Relaxed structures: Fd-3m HfMo2(100) on P63/mmc PtSn(10-10)

3 cells of HfMo2(100) on 4 of PtSn(10-10), with [011] along [0001]; the film is strained by +3.3% and +2.6% in the plane and −3.0% along its normal. The learned potential PET-MAD placed the film on the substrate, for up to three pairs of terminations. DFT then relaxed up to 6 Å on each side of the interface, with the rest of the substrate held and the rest of the film rigid, and the same atoms of each slab alone.

The interface (21 Hf, 42 Mo, 32 Pt and 32 Sn atoms), relaxed in r2SCAN+rVV10:
127
Lattice="0 5.4663 0 -16.5122 0 0 0 0 38.4" pbc="T T F"
Sn -12.386 1.37 6.505
Sn -8.258 1.37 6.505
Sn -4.129 1.37 6.505
Sn -0.001 1.37 6.505
Pt -14.452 2.757 7.561
Pt -10.324 2.757 7.561
Pt -6.196 2.757 7.561
Pt -2.068 2.757 7.561
Pt -14.452 5.452 7.564
Pt -10.324 5.452 7.564
Pt -6.196 5.452 7.564
Pt -2.068 5.452 7.564
Sn -12.385 4.101 8.698
Sn -8.257 4.101 8.698
Sn -4.129 4.101 8.698
Sn -0.001 4.101 8.698
Sn -14.446 1.369 9.897
Sn -10.318 1.369 9.897
Sn -6.19 1.369 9.897
Sn -2.062 1.369 9.897
Pt -12.385 2.734 11.078
Pt -8.257 2.734 11.078
Pt -4.129 2.734 11.078
Pt -0.001 2.734 11.078
Pt -12.386 5.465 11.076
Pt -8.258 5.465 11.076
Pt -4.13 5.465 11.076
Pt -0.002 5.465 11.076
Sn -14.448 4.1 12.251
Sn -10.32 4.1 12.251
Sn -6.192 4.1 12.251
Sn -2.064 4.1 12.251
Sn -12.384 1.367 13.443
Sn -8.256 1.367 13.443
Sn -4.128 1.367 13.443
Sn 0 1.367 13.443
Pt -14.395 0.005 14.632
Pt -6.245 0.005 14.632
Pt -14.395 2.728 14.632
Pt -6.245 2.728 14.632
Pt -2.064 2.735 14.568
Pt -2.064 5.465 14.567
Pt -10.32 0.007 14.688
Pt -10.32 2.726 14.689
Sn -16.485 4.1 15.678
Sn -4.154 4.1 15.678
Sn -12.363 4.099 15.929
Sn -8.277 4.1 15.928
Sn -2.061 1.366 16.898
Sn -14.298 1.366 17.019
Sn -6.338 1.366 17.019
Sn -10.319 1.367 17.162
Pt -16.475 0.051 17.974
Pt -4.16 0.051 17.973
Pt -16.475 2.682 17.973
Pt -4.16 2.681 17.973
Pt -12.407 2.762 18.364
Pt -8.231 2.761 18.362
Pt -12.406 5.439 18.364
Pt -8.23 5.438 18.362
Sn -2.061 4.099 18.837
Sn -10.316 4.1 19.737
Sn -15.281 4.099 19.829
Sn -5.343 4.1 19.834
Mo -14.223 1.367 20.347
Mo -6.403 1.367 20.346
Mo -3.259 1.368 20.42
Mo -0.859 1.368 20.421
Mo -11.79 1.367 20.546
Mo -8.835 1.367 20.548
Hf -12.932 4.101 21.412
Hf -7.695 4.101 21.413
Hf -2.058 4.101 21.625
Mo -15.815 0.034 22.256
Mo -10.313 0.012 22.334
Mo -4.812 0.035 22.258
Mo -15.815 2.701 22.257
Mo -10.313 2.724 22.334
Mo -4.812 2.701 22.259
Hf -13.075 1.368 23.185
Hf -7.552 1.368 23.186
Hf -2.058 1.368 23.237
Mo -14.424 4.101 24.074
Mo -11.699 4.101 24.114
Mo -8.928 4.101 24.115
Mo -6.203 4.101 24.075
Mo -3.461 4.101 24.129
Mo -0.653 4.101 24.128
Hf -15.809 1.368 25.016
Hf -4.818 1.368 25.017
Hf -10.313 1.368 25.055
Mo -13.064 0.001 25.928
Mo -7.56 0.001 25.928
Mo -2.056 0.001 25.928
Mo -13.066 2.735 25.928
Mo -7.562 2.735 25.928
Mo -2.058 2.735 25.928
Hf -15.818 4.101 26.843
Hf -10.314 4.101 26.843
Hf -4.81 4.101 26.843
Mo -14.45 1.37 27.757
Mo -11.681 1.369 27.754
Mo -8.945 1.37 27.757
Mo -6.177 1.369 27.754
Mo -3.441 1.37 27.757
Mo -0.672 1.369 27.754
Hf -13.067 4.101 28.632
Hf -7.563 4.101 28.632
Hf -2.059 4.101 28.632
Mo -15.814 0.001 29.556
Mo -10.31 0.001 29.556
Mo -4.806 0.001 29.556
Mo -15.813 2.737 29.557
Mo -10.309 2.737 29.557
Mo -4.805 2.737 29.557
Hf -13.059 1.367 30.444
Hf -7.555 1.367 30.444
Hf -2.051 1.367 30.444
Mo -14.359 4.107 31.269
Mo -11.748 4.099 31.261
Mo -8.855 4.107 31.269
Mo -6.244 4.099 31.261
Mo -3.351 4.107 31.269
Mo -0.74 4.099 31.261
Hf -15.814 1.372 31.972
Hf -10.309 1.372 31.972
Hf -4.806 1.372 31.972

The strained slab of Fd-3m HfMo2(100) alone (21 Hf and 42 Mo atoms), relaxed in r2SCAN+rVV10:
63
Lattice="0 5.4663 0 -16.5122 0 0 0 0 25.6" pbc="T T F"
Mo -14.154 1.365 7.103
Mo -11.968 1.363 7.096
Mo -8.65 1.365 7.103
Mo -6.463 1.363 7.096
Mo -3.145 1.366 7.104
Mo -0.959 1.362 7.095
Hf -13.06 4.097 7.933
Hf -7.556 4.097 7.933
Hf -2.052 4.097 7.933
Mo -15.812 2.749 8.76
Mo -10.309 2.749 8.759
Mo -4.804 2.749 8.759
Mo -15.812 5.444 8.76
Mo -10.308 5.444 8.76
Mo -4.804 5.444 8.76
Hf -13.062 1.363 9.772
Hf -7.558 1.363 9.772
Hf -2.054 1.363 9.772
Mo -14.43 4.097 10.604
Mo -11.691 4.096 10.603
Mo -8.926 4.097 10.604
Mo -6.187 4.096 10.603
Mo -3.422 4.097 10.604
Mo -0.683 4.096 10.603
Hf -15.813 1.363 11.536
Hf -10.309 1.363 11.536
Hf -4.805 1.363 11.536
Mo -13.062 2.73 12.438
Mo -7.558 2.73 12.438
Mo -2.054 2.73 12.438
Mo -13.06 5.462 12.438
Mo -7.556 5.462 12.438
Mo -2.052 5.462 12.438
Hf -15.814 4.096 13.353
Hf -10.31 4.096 13.353
Hf -4.806 4.096 13.353
Mo -14.445 1.365 14.267
Mo -11.677 1.364 14.264
Mo -8.941 1.365 14.267
Mo -6.173 1.364 14.264
Mo -3.437 1.365 14.267
Mo -0.668 1.364 14.264
Hf -13.063 4.096 15.142
Hf -7.559 4.096 15.142
Hf -2.055 4.096 15.142
Mo -15.809 2.732 16.067
Mo -10.305 2.732 16.067
Mo -4.801 2.732 16.067
Mo -15.81 5.462 16.066
Mo -10.306 5.462 16.066
Mo -4.802 5.462 16.066
Hf -13.055 1.362 16.954
Hf -7.551 1.362 16.954
Hf -2.047 1.362 16.954
Mo -14.355 4.102 17.779
Mo -11.744 4.094 17.771
Mo -8.851 4.102 17.779
Mo -6.24 4.094 17.771
Mo -3.347 4.102 17.779
Mo -0.736 4.094 17.771
Hf -15.81 1.367 18.483
Hf -10.306 1.367 18.483
Hf -4.802 1.367 18.483

The interface (21 Hf, 42 Mo, 32 Pt and 32 Sn atoms), relaxed in r2SCAN+rVV10:
127
Lattice="0 5.4663 0 -16.5122 0 0 0 0 40.32" pbc="T T F"
Sn -12.386 1.37 7.232
Sn -8.258 1.37 7.232
Sn -4.129 1.37 7.232
Sn -0.001 1.37 7.232
Pt -14.452 2.757 8.288
Pt -10.324 2.757 8.288
Pt -6.196 2.757 8.288
Pt -2.068 2.757 8.288
Pt -14.452 5.452 8.291
Pt -10.324 5.452 8.291
Pt -6.196 5.452 8.291
Pt -2.068 5.452 8.291
Sn -12.385 4.101 9.425
Sn -8.257 4.101 9.425
Sn -4.129 4.101 9.425
Sn -0.001 4.101 9.425
Sn -14.446 1.369 10.623
Sn -10.318 1.369 10.623
Sn -6.19 1.369 10.623
Sn -2.062 1.369 10.623
Pt -12.385 2.734 11.804
Pt -8.257 2.734 11.804
Pt -4.129 2.734 11.804
Pt -0.001 2.734 11.804
Pt -12.386 5.465 11.802
Pt -8.258 5.465 11.802
Pt -4.13 5.465 11.802
Pt -0.002 5.465 11.802
Sn -14.448 4.1 12.978
Sn -10.32 4.1 12.978
Sn -6.192 4.1 12.978
Sn -2.064 4.1 12.978
Sn -12.384 1.367 14.17
Sn -8.256 1.367 14.17
Sn -4.128 1.367 14.17
Sn 0 1.367 14.17
Pt -2.064 2.734 15.239
Pt -14.432 2.735 15.344
Pt -6.21 2.737 15.339
Pt -2.063 5.448 15.265
Pt -14.404 0.007 15.411
Pt -6.239 0.011 15.418
Pt -10.321 2.74 15.385
Pt -10.321 5.463 15.454
Sn -16.507 4.013 16.495
Sn -4.136 4.018 16.487
Sn -12.391 4.117 16.666
Sn -8.252 4.117 16.667
Sn -2.075 1.38 17.493
Sn -14.311 1.438 17.771
Sn -10.324 1.372 17.772
Sn -6.329 1.46 17.776
Pt -16.485 0.193 18.575
Pt -4.172 0.182 18.579
Pt -12.349 2.739 18.957
Pt -8.306 2.74 18.96
Pt -3.575 2.91 19.032
Pt -0.602 2.917 19.049
Sn -2.075 5.063 20.122
Pt -13.027 0.281 20.234
Pt -7.644 0.281 20.24
Sn -10.332 4.127 20.284
Sn -15.207 4.085 20.42
Sn -5.465 4.084 20.423
Mo -10.335 1.381 20.627
Mo -15.752 1.397 20.87
Mo -4.922 1.395 20.87
Hf -2.085 2.544 21.669
Hf -12.974 2.737 21.67
Hf -7.703 2.74 21.675
Mo -3.529 0.035 22.52
Mo -0.64 0.04 22.527
Mo -14.404 0.101 22.639
Mo -11.63 0.084 22.558
Mo -9.049 0.084 22.559
Mo -6.273 0.1 22.644
Hf -15.819 2.795 23.431
Hf -10.341 2.803 23.416
Hf -4.865 2.795 23.43
Mo -2.08 4.145 24.295
Mo -13.055 4.187 24.333
Mo -7.618 4.187 24.335
Mo -2.079 1.409 24.362
Mo -13.054 1.472 24.393
Mo -7.619 1.471 24.396
Hf -15.847 0.083 25.275
Hf -10.339 0.089 25.284
Hf -4.828 0.083 25.275
Mo -3.45 2.822 26.15
Mo -14.463 2.831 26.167
Mo -11.703 2.828 26.191
Mo -8.962 2.829 26.174
Mo -6.199 2.829 26.187
Mo -0.697 2.822 26.171
Hf -13.078 0.098 27.091
Hf -7.574 0.098 27.091
Hf -2.07 0.098 27.091
Mo -15.83 1.465 28.004
Mo -10.326 1.465 28.004
Mo -4.822 1.465 28.004
Mo -15.828 4.197 28.004
Mo -10.324 4.197 28.004
Mo -4.82 4.197 28.004
Hf -13.072 2.832 28.903
Hf -7.568 2.832 28.903
Hf -2.064 2.832 28.903
Mo -14.45 0.101 29.771
Mo -8.946 0.101 29.771
Mo -3.442 0.101 29.771
Mo -11.698 0.098 29.863
Mo -6.194 0.098 29.863
Mo -0.69 0.098 29.863
Hf -15.833 2.834 30.731
Hf -10.329 2.834 30.731
Hf -4.825 2.834 30.731
Mo -13.103 1.483 31.634
Mo -7.599 1.483 31.634
Mo -2.095 1.483 31.634
Mo -13.111 4.182 31.636
Mo -7.607 4.182 31.636
Mo -2.103 4.182 31.636
Hf -15.722 0.104 32.361
Hf -10.218 0.104 32.361
Hf -4.714 0.104 32.361
Mo -14.363 2.836 33.12
Mo -8.859 2.836 33.12
Mo -3.355 2.836 33.12

The strained slab of Fd-3m HfMo2(100) alone (21 Hf and 42 Mo atoms), relaxed in r2SCAN+rVV10:
63
Lattice="0 5.4663 0 -16.5122 0 0 0 0 25.6" pbc="T T F"
Mo -15.855 1.392 6.724
Mo -10.347 1.389 6.732
Mo -4.844 1.393 6.723
Hf -13.117 2.68 7.517
Hf -7.605 2.68 7.516
Hf -2.106 2.679 7.517
Mo -14.53 0.126 8.251
Mo -11.714 0.137 8.261
Mo -9.01 0.131 8.254
Mo -6.197 0.13 8.256
Mo -3.511 0.12 8.251
Mo -0.706 0.126 8.258
Hf -15.87 2.808 9.167
Hf -10.364 2.822 9.165
Hf -4.858 2.809 9.167
Mo -13.112 4.167 10.001
Mo -7.605 4.167 10.001
Mo -2.102 4.166 10.004
Mo -13.11 1.424 10.115
Mo -7.605 1.424 10.116
Mo -2.102 1.423 10.117
Hf -15.863 0.07 10.973
Hf -10.358 0.073 10.971
Hf -4.853 0.071 10.972
Mo -14.48 2.814 11.877
Mo -11.727 2.813 11.896
Mo -8.978 2.815 11.878
Mo -6.225 2.812 11.894
Mo -3.473 2.816 11.878
Mo -0.721 2.814 11.897
Hf -13.104 0.082 12.8
Hf -7.599 0.082 12.8
Hf -2.095 0.082 12.8
Mo -15.856 1.449 13.713
Mo -10.352 1.449 13.713
Mo -4.848 1.449 13.713
Mo -15.854 4.181 13.713
Mo -10.35 4.181 13.713
Mo -4.846 4.181 13.713
Hf -13.098 2.817 14.612
Hf -7.593 2.817 14.612
Hf -2.089 2.817 14.612
Mo -14.476 0.085 15.48
Mo -8.972 0.085 15.48
Mo -3.468 0.085 15.48
Mo -11.724 0.082 15.572
Mo -6.22 0.082 15.572
Mo -0.716 0.082 15.572
Hf -15.859 2.819 16.439
Hf -10.355 2.819 16.439
Hf -4.851 2.819 16.439
Mo -13.129 1.467 17.342
Mo -7.625 1.467 17.342
Mo -2.121 1.467 17.342
Mo -13.137 4.166 17.345
Mo -7.633 4.166 17.345
Mo -2.129 4.166 17.345
Hf -15.748 0.088 18.07
Hf -10.244 0.088 18.07
Hf -4.74 0.088 18.07
Mo -14.389 2.82 18.828
Mo -8.885 2.82 18.828
Mo -3.381 2.82 18.828

The interface (21 Hf, 42 Mo, 32 Pt and 32 Sn atoms), relaxed in r2SCAN+rVV10:
127
Lattice="0 5.4663 0 -16.5122 0 0 0 0 40.32" pbc="T T F"
Sn -12.386 1.37 7.355
Sn -8.258 1.37 7.355
Sn -4.129 1.37 7.355
Sn -0.001 1.37 7.355
Pt -14.452 2.757 8.412
Pt -10.324 2.757 8.412
Pt -6.196 2.757 8.412
Pt -2.068 2.757 8.412
Pt -14.452 5.452 8.415
Pt -10.324 5.452 8.415
Pt -6.196 5.452 8.415
Pt -2.068 5.452 8.415
Sn -12.385 4.101 9.549
Sn -8.257 4.101 9.549
Sn -4.129 4.101 9.549
Sn -0.001 4.101 9.549
Sn -14.446 1.369 10.747
Sn -10.318 1.369 10.747
Sn -6.19 1.369 10.747
Sn -2.062 1.369 10.747
Pt -12.385 2.734 11.928
Pt -8.257 2.734 11.928
Pt -4.129 2.734 11.928
Pt -0.001 2.734 11.928
Pt -12.386 5.465 11.926
Pt -8.258 5.465 11.926
Pt -4.13 5.465 11.926
Pt -0.002 5.465 11.926
Sn -14.448 4.1 13.102
Sn -10.32 4.1 13.102
Sn -6.192 4.1 13.102
Sn -2.064 4.1 13.102
Sn -12.384 1.367 14.294
Sn -8.256 1.367 14.294
Sn -4.128 1.367 14.294
Sn 0 1.367 14.294
Pt -14.413 0.009 15.434
Pt -2.099 0.01 15.436
Pt -10.309 0.013 15.516
Pt -6.204 0.014 15.517
Pt -14.46 2.736 15.487
Pt -10.32 2.739 15.461
Pt -6.193 2.739 15.461
Pt -2.052 2.736 15.487
Sn -0.001 4.133 16.573
Sn -8.257 4.019 16.683
Sn -12.383 4.082 16.673
Sn -4.13 4.08 16.668
Sn -14.526 1.421 17.834
Sn -1.988 1.426 17.839
Sn -10.347 1.518 17.904
Sn -6.179 1.524 17.905
Pt -8.263 0.158 18.8
Pt 0 5.438 18.835
Pt -3.956 0.007 19.005
Pt -12.575 5.463 19.02
Pt -12.352 2.674 19.238
Pt -4.175 2.684 19.239
Pt -8.259 2.769 19.777
Sn -14.663 3.837 19.81
Sn -1.867 3.853 19.808
Sn -10.405 4.442 20.018
Sn -6.118 4.456 20.029
Pt -0.021 1.879 20.717
Hf -13.841 0.981 21.264
Hf -2.712 0.983 21.265
Hf -8.273 0.631 21.474
Mo -4.276 3.444 22.076
Mo -12.273 3.45 22.069
Mo -9.759 3.199 22.315
Mo -6.789 3.197 22.314
Mo -15.226 3.595 22.434
Mo -1.326 3.594 22.436
Hf -11.05 0.633 23.113
Hf -5.501 0.632 23.116
Hf -0.02 0.769 23.166
Mo -8.275 1.951 24.035
Mo -13.74 2.139 23.973
Mo -2.81 2.137 23.977
Mo -8.276 4.677 24.017
Mo -13.75 4.879 23.972
Mo -2.8 4.878 23.974
Hf -11.045 3.4 24.925
Hf -5.508 3.4 24.927
Hf -0.019 3.474 25.014
Mo -15.135 0.729 25.85
Mo -12.4 0.693 25.809
Mo -9.658 0.656 25.84
Mo -6.895 0.656 25.841
Mo -4.151 0.693 25.81
Mo -1.416 0.73 25.851
Hf -13.78 3.426 26.743
Hf -8.276 3.426 26.743
Hf -2.772 3.426 26.743
Mo -11.027 2.059 27.656
Mo -5.522 2.059 27.656
Mo -0.018 2.059 27.656
Mo -11.028 4.793 27.656
Mo -5.524 4.793 27.656
Mo -0.02 4.793 27.656
Hf -13.78 0.696 28.572
Hf -8.276 0.696 28.572
Hf -2.772 0.696 28.572
Mo -15.153 3.428 29.492
Mo -12.404 3.428 29.493
Mo -9.649 3.428 29.492
Mo -6.9 3.428 29.493
Mo -4.145 3.428 29.492
Mo -1.396 3.428 29.493
Hf -11.028 0.694 30.333
Hf -5.524 0.694 30.333
Hf -0.02 0.694 30.333
Mo -13.78 2.066 31.32
Mo -8.276 2.066 31.32
Mo -2.772 2.066 31.32
Mo -13.777 4.783 31.317
Mo -8.273 4.783 31.317
Mo -2.768 4.783 31.317
Hf -11.024 3.432 32.126
Hf -5.52 3.432 32.126
Hf -0.015 3.432 32.126
Mo -15.389 0.697 32.977
Mo -12.163 0.7 32.97
Mo -9.886 0.697 32.977
Mo -6.659 0.7 32.97
Mo -4.381 0.697 32.977
Mo -1.155 0.7 32.97

The strained slab of Fd-3m HfMo2(100) alone (21 Hf and 42 Mo atoms), relaxed in r2SCAN+rVV10:
63
Lattice="0 5.4663 0 -16.5122 0 0 0 0 25.6" pbc="T T F"
Hf -13.789 0.699 7.074
Hf -8.284 0.699 7.074
Hf -2.78 0.699 7.074
Mo -15.255 3.432 7.827
Mo -12.319 3.434 7.827
Mo -9.751 3.432 7.827
Mo -6.815 3.434 7.827
Mo -4.247 3.432 7.827
Mo -1.311 3.434 7.827
Hf -11.036 0.699 8.67
Hf -5.532 0.699 8.67
Hf -0.028 0.699 8.67
Mo -13.789 2.075 9.491
Mo -8.284 2.075 9.491
Mo -2.78 2.075 9.491
Mo -13.788 4.788 9.491
Mo -8.284 4.788 9.491
Mo -2.78 4.788 9.491
Hf -11.037 3.432 10.445
Hf -5.533 3.432 10.445
Hf -0.029 3.432 10.445
Mo -15.155 0.699 11.342
Mo -12.422 0.699 11.342
Mo -9.651 0.699 11.342
Mo -6.918 0.699 11.342
Mo -4.147 0.699 11.342
Mo -1.413 0.699 11.342
Hf -13.788 3.432 12.247
Hf -8.284 3.432 12.247
Hf -2.78 3.432 12.247
Mo -11.035 2.064 13.16
Mo -5.53 2.064 13.16
Mo -0.027 2.064 13.16
Mo -11.037 4.799 13.16
Mo -5.532 4.799 13.16
Mo -0.028 4.799 13.16
Hf -13.788 0.701 14.076
Hf -8.284 0.701 14.076
Hf -2.78 0.701 14.076
Mo -15.161 3.433 14.996
Mo -12.412 3.434 14.998
Mo -9.657 3.433 14.996
Mo -6.908 3.434 14.998
Mo -4.153 3.433 14.996
Mo -1.404 3.434 14.998
Hf -11.036 0.7 15.837
Hf -5.532 0.7 15.837
Hf -0.028 0.7 15.837
Mo -13.788 2.072 16.824
Mo -8.284 2.072 16.824
Mo -2.78 2.072 16.824
Mo -13.785 4.789 16.822
Mo -8.281 4.789 16.822
Mo -2.777 4.789 16.822
Hf -11.032 3.437 17.63
Hf -5.528 3.437 17.63
Hf -0.024 3.437 17.63
Mo -15.398 0.703 18.481
Mo -12.172 0.706 18.475
Mo -9.894 0.703 18.481
Mo -6.668 0.706 18.475
Mo -4.389 0.703 18.481
Mo -1.163 0.706 18.475
